Relaxed surfaces of SbBrPb2 (R-3m)

Miller indices refer to the conventional cell with roughly a = 4.5 Å, c = 22.0 Å. A slab's termination, or an adsorbate's site, needn't be the most stable one. Unless it was free, the lattice is the bulk crystal's, which may come from another functional.

A (0001) slab (4 Br, 8 Pb and 4 Sb atoms), relaxed in r2SCAN:
16
Lattice="4.5808 0 0 0 7.9341 0 0 0 29.344" pbc="T T F"
Br 0 0.034 7.425
Pb 2.29 6.774 9.129
Pb 0 2.492 9.29
Sb 0 5.293 10.886
Sb 2.29 1.314 10.95
Pb 2.29 4.08 12.551
Pb 0 7.798 12.645
Br 2.29 6.667 14.624
Br 0 2.589 14.72
Pb 2.29 1.458 16.699
Pb 0 5.176 16.793
Sb 0 0.008 18.394
Sb 2.29 3.964 18.458
Pb 2.29 6.764 20.054
Pb 0 2.482 20.215
Br 2.29 1.288 21.919

A (0001) slab (2 Br, 4 Pb and 2 Sb atoms), relaxed in r2SCAN with the first 3 atoms held:
8
Lattice="4.5808 0 0 -2.2904 3.967 0 0 0 27.288" pbc="T T F"
Sb 2.29 1.322 10.941
Pb 0 0 12.616
Br 0 2.645 14.672
Br 0 0 7.48
Pb 0 2.645 9.055
Pb 2.29 1.322 16.347
Sb 0 0 18.201
Pb 0 2.645 19.739

A (10-14) slab (5 Br, 10 Pb and 5 Sb atoms), relaxed in r2SCAN:
20
Lattice="4.5808 0 0 0 9.1465 0 0 0 27.5861" pbc="T T F"
Sb 2.29 6.884 7.213
Br 2.29 2.253 7.432
Pb 0 4.843 7.447
Pb 0 9.022 7.531
Pb 2.29 7.045 10.298
Br 0 4.564 10.404
Pb 2.29 2.101 10.631
Sb 0 9.142 10.592
Pb 0 0.147 13.693
Sb 2.29 2.294 13.793
Br 2.29 6.867 13.793
Pb 0 4.442 13.894
Pb 2.29 2.487 16.955
Sb 0 4.593 16.994
Br 0 0.024 17.182
Pb 2.29 6.69 17.288
Pb 0 4.713 20.055
Pb 0 8.891 20.139
Br 2.29 2.336 20.154
Sb 2.29 6.851 20.373

A (10-17) slab (12 Br, 24 Pb and 12 Sb atoms), relaxed in r2SCAN:
48
Lattice="9.1615 0 0 -2.2904 11.8896 0 0 0 29.3584" pbc="T T F"
Br -0.01 6.944 7.385
Pb 2.133 4.77 8.091
Pb 7.014 4.762 8.106
Sb 0 2.61 8.322
Sb 4.574 2.698 8.353
Pb 2.374 0.759 9.19
Pb 6.779 0.769 9.181
Br 2.296 10.195 9.734
Br 6.863 10.19 9.828
Pb -0.002 7.942 10.282
Pb 4.578 7.976 10.466
Sb 2.281 5.838 10.944
Sb 6.877 5.845 10.957
Pb 4.579 3.756 11.246
Pb -0.002 3.736 11.258
Br 2.275 1.306 12.075
Br 6.884 1.305 12.07
Pb 6.874 10.778 12.937
Pb 2.293 10.813 13.008
Sb 4.583 8.732 13.423
Sb -0.003 8.762 13.432
Pb 2.244 6.651 13.913
Pb 6.916 6.655 13.941
Br 0.008 4.381 14.629
Br 4.572 4.421 14.729
Pb 2.336 2.15 15.445
Pb 6.826 2.147 15.418
Sb 4.584 0.04 15.926
Sb -0.003 0.069 15.935
Pb -0.003 9.878 16.35
Pb 4.578 9.912 16.422
Br 2.306 7.495 17.284
Br 6.858 7.496 17.289
Pb 0.002 5.045 18.113
Pb 4.583 5.066 18.1
Sb 2.299 2.963 18.414
Sb 6.866 2.957 18.401
Pb 0.003 0.825 18.893
Pb 4.583 0.86 19.077
Br 4.589 10.501 19.53
Br -0.005 10.495 19.625
Pb 2.206 8.042 20.169
Pb 6.964 8.032 20.177
Sb 0.007 6.103 21.005
Sb 4.581 6.191 21.037
Pb 2.447 4.032 21.267
Pb 6.728 4.039 21.252
Br 4.59 1.858 21.974

A (1 0 -1 10) slab (7 Br, 14 Pb and 7 Sb atoms), relaxed in r2SCAN:
28
Lattice="4.5808 0 0 0 15.1836 0 0 0 27.7354" pbc="T T F"
Pb 0 8.024 7.411
Sb 2.29 6.083 7.939
Br 0 13.807 8.152
Pb 2.29 11.953 9.023
Pb 0 4.366 9.197
Sb 0 9.778 9.875
Br 2.29 2.153 10.064
Pb 2.29 7.827 10.611
Pb 0 15.091 11.016
Br 0 5.506 11.865
Sb 2.29 13.088 11.856
Pb 0 11.073 12.661
Pb 2.29 3.294 13.107
Sb 0 1.364 13.868
Br 2.29 8.956 13.868
Pb 2.29 14.618 14.628
Pb 0 6.839 15.074
Sb 2.29 4.824 15.88
Br 0 12.406 15.87
Pb 0 2.82 16.719
Pb 2.29 10.084 17.124
Br 2.29 0.574 17.671
Sb 0 8.133 17.861
Pb 0 13.545 18.538
Pb 2.29 5.959 18.713
Br 0 4.105 19.583
Sb 2.29 11.828 19.796
Pb 0 9.887 20.325
